Relaxed structures: P-43m Cu3NbSe4(100) on I-42m Cu2CdSnS4(001)

2 cells of Cu3NbSe4(100) on 2 of Cu2CdSnS4(001), with [011] along [110]; the film is strained by −1.1% and −1.1% in the plane and +0.7% along its normal. The learned potential PET-MAD placed the film on the substrate, for up to three pairs of terminations. DFT then relaxed up to 6 Å on each side of the interface, with the rest of the substrate held and the rest of the film rigid, and the same atoms of each slab alone.

The interface (10 Cd, 44 Cu, 8 Nb, 40 S, 32 Se and 10 Sn atoms), relaxed in r2SCAN+rVV10:
144
Lattice="5.559 5.559 0 -5.559 5.559 0 0 0 61.44" pbc="T T F"
Cu 0.001 2.786 6.613
Cu 0.001 8.345 6.613
S -3.994 4.215 6.692
S 1.565 4.215 6.692
S -1.553 6.904 6.692
S 4.006 6.904 6.692
Sn -2.776 2.78 8.227
Cd -5.557 5.559 8.197
Cd 0.002 5.559 8.197
Sn -2.776 8.339 8.227
S -1.428 4.121 9.753
S -4.121 6.993 9.754
S 1.438 6.993 9.754
S -1.428 9.68 9.753
Cu 0.003 2.775 10.928
Cu -2.775 5.553 10.925
Cu 2.784 5.553 10.925
Cu 0.003 8.334 10.928
S -1.342 1.342 12.126
S -4.217 4.217 12.126
S 1.342 4.217 12.126
S -1.342 6.901 12.126
Sn 0 0 13.646
Cd -2.779 2.78 13.646
Cd 2.78 2.78 13.646
Sn 0 5.559 13.646
S 1.342 1.342 15.165
S -1.342 4.217 15.165
S 4.217 4.217 15.165
S 1.342 6.901 15.165
Cu 0 2.78 16.36
Cu -2.78 5.559 16.36
Cu 2.78 5.559 16.36
Cu 0 8.338 16.36
S -1.437 1.437 17.554
S -4.122 4.122 17.554
S 1.437 4.122 17.554
S -1.437 6.996 17.554
Cd 0 0 19.074
Sn -2.779 2.78 19.074
Sn 2.78 2.78 19.074
Cd 0 5.559 19.074
S 1.437 1.437 20.594
S -1.437 4.122 20.594
S 4.122 4.122 20.594
S 1.437 6.996 20.594
Cu 0 2.78 21.788
Cu -2.78 5.559 21.788
Cu 2.78 5.559 21.788
Cu 0 8.338 21.788
S -1.342 1.342 22.982
S -4.217 4.217 22.982
S 1.342 4.217 22.982
S -1.342 6.901 22.982
Sn 0 0 24.502
Cd -2.779 2.78 24.502
Cd 2.779 2.78 24.502
Sn 0 5.559 24.502
S 1.342 1.342 26.022
S -1.342 4.217 26.022
S 4.217 4.217 26.022
S 1.342 6.901 26.022
Cu -0.002 2.778 27.211
Cu -2.781 5.558 27.21
Cu 2.777 5.557 27.206
Cu -0.002 8.337 27.203
S 1.438 4.12 28.398
S -1.442 7.004 28.393
S 4.116 6.996 28.397
S 1.438 9.671 28.392
Cd 0.063 0.062 29.892
Sn -2.768 2.79 29.923
Sn 2.761 2.764 29.924
Cd -0.071 5.493 29.893
S 4.141 4.169 31.375
S 1.413 6.942 31.376
S -1.551 4.194 31.468
S -4.011 6.912 31.468
Cu -0.007 2.767 32.056
Cu -0.002 8.336 32.425
Cu 2.778 5.556 32.572
Se -1.357 1.401 33.975
Se 1.355 4.153 33.976
Se -1.343 6.973 33.978
Se 1.34 9.699 33.977
Nb -2.781 5.557 35.317
Cu -0.003 5.583 35.41
Nb 2.779 5.557 35.399
Cu -2.755 8.335 35.384
Cu 2.752 8.338 35.383
Cu 0.001 11.089 35.411
Se 1.38 1.405 36.782
Se -1.383 4.149 36.782
Se 1.375 6.97 36.826
Se -1.378 9.703 36.827
Cu -2.779 5.558 38.165
Cu 2.78 5.559 38.199
Se -1.382 1.413 39.58
Se 1.38 4.147 39.579
Se -1.382 6.971 39.58
Se 1.38 9.706 39.579
Cu 0.001 0.001 40.999
Cu 2.775 2.777 41.019
Nb -2.779 5.557 41.008
Cu 0.001 5.56 40.999
Nb 2.78 5.557 41.008
Cu 2.775 8.336 41.019
Se 1.366 1.397 42.436
Se -1.369 4.154 42.436
Se 1.366 6.956 42.436
Se -1.369 9.713 42.436
Cu -2.78 5.557 43.837
Cu 2.779 5.557 43.837
Se -1.382 1.413 45.239
Se 1.38 4.147 45.239
Se -1.382 6.971 45.239
Se 1.38 9.706 45.239
Cu 0.001 0.001 46.659
Cu 2.775 2.777 46.678
Nb -2.779 5.557 46.668
Cu 0.001 5.56 46.659
Nb 2.78 5.557 46.668
Cu 2.775 8.336 46.678
Se 1.366 1.397 48.096
Se -1.369 4.154 48.096
Se 1.366 6.956 48.096
Se -1.369 9.713 48.096
Cu -2.78 5.557 49.496
Cu 2.779 5.557 49.496
Se -1.38 1.394 50.918
Se 1.387 4.157 50.922
Se -1.368 6.967 50.853
Se 1.375 9.703 50.857
Nb -2.773 5.554 52.252
Cu 0.017 5.608 52.3
Cu -2.727 8.345 52.308
Cu 2.737 8.324 52.308
Cu -0.006 11.072 52.301
Nb 2.786 5.554 52.389
Se 1.353 1.426 53.712
Se -1.343 4.124 53.717
Se 1.369 6.967 53.746
Se -1.355 9.694 53.742
Cu -2.782 5.549 54.846

The strained slab of P-43m Cu3NbSe4(100) alone (24 Cu, 8 Nb and 32 Se atoms), relaxed in r2SCAN+rVV10:
64
Lattice="5.559 5.559 0 -5.559 5.559 0 0 0 35.84" pbc="T T F"
Cu 2.773 5.563 6.92
Se -1.352 1.427 8.041
Se 1.353 4.13 8.044
Se -1.357 6.978 8.011
Se 1.361 9.697 8.009
Nb -2.778 5.558 9.358
Cu -0.003 5.615 9.455
Nb 2.781 5.557 9.515
Cu -2.719 8.332 9.455
Cu 2.721 8.342 9.454
Cu 0.007 11.058 9.451
Se 1.378 1.401 10.83
Se -1.375 4.154 10.83
Se 1.366 6.972 10.912
Se -1.361 9.702 10.91
Cu -2.775 5.56 12.23
Cu 2.785 5.56 12.283
Se -1.375 1.412 13.653
Se 1.387 4.147 13.653
Se -1.375 6.971 13.653
Se 1.387 9.706 13.653
Cu -2.777 2.777 15.093
Cu -5.551 5.559 15.073
Nb -2.772 5.556 15.082
Cu 0.008 5.559 15.073
Nb 2.787 5.556 15.082
Cu -2.777 8.336 15.093
Se 1.373 1.397 16.51
Se -1.362 4.154 16.51
Se 1.373 6.956 16.51
Se -1.362 9.713 16.51
Cu -2.773 5.557 17.911
Cu 2.786 5.557 17.911
Se -1.375 1.412 19.313
Se 1.387 4.147 19.313
Se -1.375 6.971 19.313
Se 1.387 9.706 19.313
Cu -5.551 5.559 20.733
Nb -2.772 5.556 20.741
Cu 0.008 5.559 20.733
Nb 2.787 5.556 20.741
Cu -2.777 2.777 20.753
Cu -2.777 8.336 20.753
Se 1.373 1.397 22.17
Se -1.362 4.154 22.17
Se 1.373 6.956 22.17
Se -1.362 9.713 22.17
Cu -2.773 5.557 23.57
Cu 2.786 5.557 23.57
Se -1.362 6.966 24.927
Se 1.381 9.703 24.931
Se -1.373 1.393 24.992
Se 1.394 4.156 24.996
Nb -2.766 5.554 26.326
Cu 0.024 5.607 26.374
Cu -2.721 8.344 26.382
Cu 2.744 8.324 26.382
Cu 0.001 11.071 26.375
Nb 2.792 5.553 26.463
Se 1.36 1.426 27.786
Se -1.336 4.124 27.79
Se 1.376 6.967 27.82
Se -1.348 9.694 27.816
Cu -2.775 5.548 28.92
